Relaxed structures: Im-3m Li(111) on R-3m Ca2PI(0001)

3 cells of Li(111) on 4 of Ca2PI(0001), with [11-2] along [1-210]; the film is strained by +0.8% and +0.8% in the plane and −0.2% along its normal. The learned potential PET-MAD placed the film on the substrate, for up to three pairs of terminations. DFT then relaxed up to 6 Å on each side of the interface, with the rest of the substrate held and the rest of the film rigid, and the same atoms of each slab alone.

The interface (Ca24I12Li36P12), relaxed in r2SCAN+rVV10:
84
Lattice="-8.578 0 0 4.289 -7.4288 0 0 0 48" pbc="T T F"
I 2.019 -6.265 7.185
I -0.126 -2.55 7.185
Ca 2.006 -3.798 9.232
Ca -0.139 -0.083 9.232
Ca 0.105 -7.373 9.41
Ca -2.04 -3.659 9.41
P -4.289 -4.953 10.617
P -6.433 -1.239 10.617
P -0.006 -4.959 10.853
P -2.15 -1.245 10.853
Ca -2.199 -6.225 12.094
Ca -4.344 -2.511 12.094
Ca 2.193 -6.166 12.173
Ca 0.048 -2.452 12.173
I -2.144 -3.714 14.407
I 2.145 -3.714 14.407
I -4.289 0 14.407
I 0 0 14.407
Ca -4.289 -4.952 16.69
Ca 0 -4.952 16.69
Ca -6.434 -1.238 16.69
Ca -2.144 -1.238 16.69
P -2.145 -6.191 18.097
P 2.144 -6.191 18.097
P -4.289 -2.476 18.097
P 0 -2.476 18.097
Ca -2.144 -3.714 19.504
Ca 2.145 -3.714 19.504
Ca -4.289 0 19.504
Ca 0 0 19.504
I -4.289 -4.952 21.787
I 0 -4.952 21.787
I -6.434 -1.238 21.787
I -2.144 -1.238 21.787
Ca -2.174 -6.193 24.032
Ca 2.128 -6.195 24.041
Ca -4.32 -2.477 24.03
Ca -0.01 -2.47 24.019
P 4.273 -7.426 25.434
P -2.17 -3.703 25.399
P 2.127 -3.733 25.422
P -4.329 -0.002 25.459
Ca -0.051 -4.933 26.798
Ca -6.476 -1.291 26.814
Ca -2.168 -1.23 26.8
Ca -4.265 -4.935 26.856
I 2.147 -6.125 28.98
I -0.232 -2.569 29.058
Li -4.671 -0.047 29.304
Li -3.616 -7.31 29.967
Li -3.451 -2.793 30.028
Li -6.364 -2.473 30.59
Li -1.817 -5.132 30.729
Li -2.438 -0.071 31.311
Li -4.91 -5.013 31.758
Li -0.696 -2.51 31.938
Li -5.404 -0.225 32.096
Li -3.701 -2.515 32.881
Li 0.621 -5.161 32.953
Li -8.132 -0.077 33.072
Li -2.273 -4.985 33.64
Li -6.588 -2.612 33.737
Li -2.355 -0.179 34.009
Li -5.144 -5.064 34.804
Li -0.879 -2.613 34.886
Li -5.206 -0.06 34.937
Li 0.546 -5.044 35.974
Li -3.743 -2.567 35.974
Li -8.032 -0.091 35.974
Li -2.307 -5.045 36.843
Li -6.596 -2.568 36.843
Li -2.307 -0.092 36.843
Li -5.165 -5.044 37.97
Li -0.876 -2.567 37.97
Li -5.165 -0.091 37.97
Li 0.552 -5.046 39.003
Li -3.737 -2.57 39.003
Li -8.026 -0.094 39.003
Li -2.304 -5.041 39.654
Li -6.593 -2.564 39.654
Li -2.304 -0.088 39.654
Li -5.162 -5.042 40.974
Li -0.873 -2.566 40.974
Li -5.162 -0.09 40.974

The strained slab of Im-3m Li(111) alone (Li36), relaxed in r2SCAN+rVV10:
36
Lattice="-8.578 0 0 4.289 -7.4288 0 0 0 25.6" pbc="T T F"
Li 0.512 -5.117 7.243
Li -3.777 -2.641 7.243
Li -8.066 -0.165 7.243
Li -2.344 -5.114 8.471
Li -6.633 -2.637 8.471
Li -2.344 -0.161 8.471
Li -5.204 -5.117 9.178
Li -0.915 -2.641 9.178
Li -5.204 -0.165 9.178
Li 0.516 -5.12 10.249
Li -3.773 -2.643 10.249
Li -8.062 -0.167 10.249
Li -2.337 -5.114 11.287
Li -6.626 -2.638 11.287
Li -2.337 -0.162 11.287
Li -5.194 -5.115 12.21
Li -0.905 -2.639 12.21
Li -5.194 -0.162 12.21
Li 0.522 -5.124 13.315
Li -3.767 -2.648 13.315
Li -8.056 -0.171 13.315
Li -2.331 -5.125 14.184
Li -6.62 -2.649 14.184
Li -2.331 -0.172 14.184
Li -5.189 -5.124 15.311
Li -0.9 -2.648 15.311
Li -5.189 -0.172 15.311
Li 0.528 -5.127 16.344
Li -3.761 -2.65 16.344
Li -8.05 -0.174 16.344
Li -2.328 -5.121 16.996
Li -6.617 -2.645 16.996
Li -2.328 -0.168 16.996
Li -5.186 -5.123 18.316
Li -0.897 -2.646 18.316
Li -5.186 -0.17 18.316
